Relaxed crystal structures

YMg3As3 (R-3), relaxed in r2SCAN:
{"group": "R-3", "cell": {"a": 7.533, "c": 20.534}, "sites": [["Y", "6c", 0, 0, 0.1669], ["Mg", "18f", 0.0086, 0.3127, 0.6186], ["As", "18f", -0.0243, 0.3147, 0.0846]]}

YSbSe3 (Pnma), relaxed in r2SCAN:
{"group": "Pnma", "cell": {"a": 11.523, "b": 4.109, "c": 11.241}, "sites": [["Y", "4c", 0.4899, 0.25, 0.165], ["Sb", "4c", 0.6623, 0.75, 0.4502], ["Se", "4c", 0.6177, 0.75, 0.0617], ["Se", "4c", 0.7209, 0.25, 0.2995], ["Se", "4c", 0.4521, 0.75, 0.3594]]}

LiYGe2Se4 (Cm), relaxed in r2SCAN:
{"group": "Cm", "cell": {"a": 8.18, "b": 7.964, "c": 7.004, "beta": 124.42}, "sites": [["Y", "2a", 0, 0, 0], ["Li", "2a", 0.5124, 0, 0.0072], ["Ge", "4b", 0.5515, 0.2506, 0.5394], ["Se", "4b", 0.2486, 0.2485, -0.0136], ["Se", "2a", 0.2416, 0, 0.5015], ["Se", "2a", 0.7482, 0, 0.5085]]}

YSb3S6 (Pmn21), relaxed in r2SCAN:
{"group": "Pmn2_1", "cell": {"a": 3.786, "b": 11.594, "c": 11.396}, "sites": [["Y", "2a", 0, 0.5637, 0.982], ["Sb", "2a", 0, 0.2797, 0.2151], ["Sb", "2a", 0, 0.7518, 0.3602], ["Sb", "2a", 0, 0.1132, 0.5544], ["S", "2a", 0, 0.611, 0.5476], ["S", "2a", 0, 0.4701, 0.3059], ["S", "2a", 0, 0.7814, 0.859], ["S", "2a", 0, 0.1334, 0.9435], ["S", "2a", 0, 0.9399, 0.1931], ["S", "2a", 0, 0.3163, 0.6134]]}

YSb3S6 (Pmn21), relaxed in HSEsol:
{"group": "Pmn2_1", "cell": {"a": 3.765, "b": 11.298, "c": 10.98}, "sites": [["Y", "2a", 0, 0.5604, 0.982], ["Sb", "2a", 0, 0.2804, 0.2045], ["Sb", "2a", 0, 0.7621, 0.3385], ["Sb", "2a", 0, 0.1093, 0.5362], ["S", "2a", 0, 0.6161, 0.5448], ["S", "2a", 0, 0.4738, 0.3001], ["S", "2a", 0, 0.7796, 0.859], ["S", "2a", 0, 0.1274, 0.9342], ["S", "2a", 0, 0.9454, 0.1825], ["S", "2a", 0, 0.3119, 0.6127]]}

YSbS3 (Pnma), relaxed in r2SCAN:
{"group": "Pnma", "cell": {"a": 11.176, "b": 3.787, "c": 11.116}, "sites": [["Y", "4c", 0.6802, 0.75, 0.5025], ["Sb", "4c", 0.5376, 0.25, 0.2043], ["S", "4c", 0.6335, 0.75, 0.0637], ["S", "4c", 0.7207, 0.25, 0.3247], ["S", "4c", 0.4602, 0.75, 0.3765]]}

YSbSe3 (Cmc21), relaxed in r2SCAN:
{"group": "Cmc2_1", "cell": {"a": 4.086, "b": 13.582, "c": 10.633}, "sites": [["Y", "4a", 0, 0.0214, 0], ["Sb", "4a", 0, 0.2973, 0.154], ["Se", "4a", 0, 0.9246, 0.2356], ["Se", "4a", 0, 0.6579, 0.0553], ["Se", "4a", 0, 0.3806, 0.935]]}

LaYSb2Se6 (Pmn21), relaxed in r2SCAN:
{"group": "Pmn2_1", "cell": {"a": 4.021, "b": 11.929, "c": 11.488}, "sites": [["Y", "2a", 0, 0.5698, 0.0043], ["La", "2a", 0, 0.0627, 0.4898], ["Sb", "2a", 0, 0.294, 0.2031], ["Sb", "2a", 0, 0.7843, 0.2961], ["Se", "2a", 0, 0.614, 0.5589], ["Se", "2a", 0, 0.1313, 0.9449], ["Se", "2a", 0, 0.4754, 0.3256], ["Se", "2a", 0, 0.9748, 0.1886], ["Se", "2a", 0, 0.7822, 0.871], ["Se", "2a", 0, 0.2903, 0.6237]]}

LaYSb2Se6 (P21/c), relaxed in r2SCAN:
{"group": "P2_1/n", "cell": {"a": 8.164, "b": 11.533, "c": 11.869, "beta": 89.93}, "sites": [["Y", "4e", 0.376, 0.4925, 0.686], ["La", "4e", 0.875, 0.5228, 0.6921], ["Sb", "4e", 0.1231, 0.1916, 0.5491], ["Sb", "4e", 0.6269, 0.2235, 0.5201], ["Se", "4e", 0.3578, 0.0559, 0.6263], ["Se", "4e", 0.8949, 0.0516, 0.632], ["Se", "4e", 0.1231, 0.3234, 0.7257], ["Se", "4e", 0.6258, 0.3122, 0.721], ["Se", "4e", 0.3904, 0.3735, 0.4613], ["Se", "4e", 0.8578, 0.3848, 0.4624]]}

YSb3Se6 (P21/c), relaxed in r2SCAN:
{"group": "P2_1/n", "cell": {"a": 8.339, "b": 11.461, "c": 12.807, "beta": 102.5}, "sites": [["Y", "4e", 0.4264, 0.4806, 0.6449], ["Sb", "4e", 0.929, 0.465, 0.6358], ["Sb", "4e", 0.1318, 0.1638, 0.5421], ["Sb", "4e", 0.6113, 0.1991, 0.5377], ["Se", "4e", 0.4137, 0.0624, 0.6236], ["Se", "4e", 0.941, 0.0404, 0.6337], ["Se", "4e", 0.1827, 0.3243, 0.7054], ["Se", "4e", 0.702, 0.3239, 0.7101], ["Se", "4e", 0.38, 0.3558, 0.4477], ["Se", "4e", 0.8495, 0.37, 0.4437]]}

YSb3Se6 (P21/c), relaxed in r2SCANh:
{"group": "P2_1/n", "cell": {"a": 8.379, "b": 11.619, "c": 12.532, "beta": 100.6}, "sites": [["Y", "4e", 0.4179, 0.4765, 0.6465], ["Sb", "4e", 0.9235, 0.4605, 0.6375], ["Sb", "4e", 0.1257, 0.162, 0.5366], ["Sb", "4e", 0.601, 0.2036, 0.5317], ["Se", "4e", 0.4036, 0.0697, 0.6193], ["Se", "4e", 0.9424, 0.0389, 0.6342], ["Se", "4e", 0.1692, 0.3214, 0.7039], ["Se", "4e", 0.69, 0.3207, 0.7082], ["Se", "4e", 0.3837, 0.3581, 0.4438], ["Se", "4e", 0.8524, 0.3759, 0.4417]]}

YSb3Se6 (Pm), relaxed in r2SCAN:
{"group": "Pm", "cell": {"a": 7.192, "b": 4.045, "c": 10.105, "beta": 90.03}, "sites": [["Y", "1a", 0.0748, 0, 0.1777], ["Sb", "1b", 0.9313, 0.5, 0.8263], ["Sb", "1a", 0.4197, 0, 0.7932], ["Sb", "1b", 0.5905, 0.5, 0.1962], ["Se", "1a", 0.0944, 0, 0.6648], ["Se", "1b", 0.9017, 0.5, 0.3331], ["Se", "1a", 0.4185, 0, 0.3319], ["Se", "1b", 0.5781, 0.5, 0.6547], ["Se", "1a", 0.766, 0, 0.999], ["Se", "1b", 0.2287, 0.5, 0.0037]]}

YSb3Se6 (Pmn21), relaxed in r2SCAN:
{"group": "Pmn2_1", "cell": {"a": 4.067, "b": 11.816, "c": 11.615}, "sites": [["Y", "2a", 0, 0.2392, 0.168], ["Sb", "2a", 0, 0.6105, 0.9415], ["Sb", "2a", 0, 0.7344, 0.358], ["Sb", "2a", 0, 0.0891, 0.55], ["Se", "2a", 0, 0.6297, 0.5565], ["Se", "2a", 0, 0.4535, 0.2932], ["Se", "2a", 0, 0.8103, 0.8431], ["Se", "2a", 0, 0.1353, 0.9338], ["Se", "2a", 0, 0.9766, 0.1924], ["Se", "2a", 0, 0.2947, 0.6132]]}
